Relaxed structures from a DFT study of the gas-phase abstraction Cu(iPr-amd) + Cl → Cu(CH3CH(CH3)NC(CH3)NC(CH3)CH3) + HCl; iPr-amd: N,N'-diisopropylacetamidinate

They can include metastable forms and fragments. Learned potentials proposed many of the starting structures.

The reactants' complex (8 C, 1 Cl, 1 Cu, 17 H and 2 N atoms, doublet), relaxed in ωB97X-D3(BJ):
29
pbc="F F F"
Cu 1.039 -1.12 1.003
C -0.602 1.538 -1.218
H -0.436 1.392 -2.292
H -1.667 1.358 -1.003
H -0.381 2.584 -0.962
C 0.251 0.612 -0.397
N 0.494 0.764 0.903
C -0.315 1.578 1.799
H -0.604 2.506 1.271
C -1.586 0.823 2.203
H -2.201 0.572 1.325
H -1.316 -0.118 2.711
H -2.201 1.423 2.893
C 0.527 1.947 3.017
H 1.43 2.498 2.712
H -0.047 2.57 3.72
H 0.846 1.033 3.542
N 0.85 -0.489 -0.836
C 0.552 -1.157 -2.095
H 0.472 -0.394 -2.891
C 1.715 -2.086 -2.436
H 2.657 -1.521 -2.502
H 1.542 -2.598 -3.395
H 1.831 -2.851 -1.652
C -0.773 -1.92 -2.005
H -1.613 -1.24 -1.794
H -0.724 -2.663 -1.191
H -0.989 -2.453 -2.944
Cl 1.248 -2.588 2.515

The reactants' complex (8 C, 1 Cl, 1 Cu, 17 H and 2 N atoms, doublet), relaxed in ωB97X-D3(BJ):
29
pbc="F F F"
Cu 1.536 1.018 -0.109
C -1.77 -0.923 0.031
H -2.114 -1.345 -0.923
H -1.492 -1.76 0.692
H -2.599 -0.377 0.498
C -0.584 -0.024 -0.184
N 0.392 -0.252 -1.049
C 0.562 -1.484 -1.808
H 0.018 -2.311 -1.315
C 0.007 -1.308 -3.224
H -1.065 -1.054 -3.202
H 0.133 -2.23 -3.813
H 0.536 -0.489 -3.736
C 2.048 -1.838 -1.825
H 2.431 -1.979 -0.802
H 2.226 -2.765 -2.392
H 2.627 -1.028 -2.297
N -0.335 1.098 0.492
C -0.888 1.419 1.8
H -1.971 1.194 1.789
C -0.219 0.582 2.894
H -0.618 0.837 3.888
H 0.867 0.774 2.899
H -0.376 -0.496 2.728
C -0.703 2.914 2.047
H -1.12 3.207 3.022
H 0.371 3.165 2.036
H -1.198 3.502 1.259
Cl 3.298 1.952 0.604
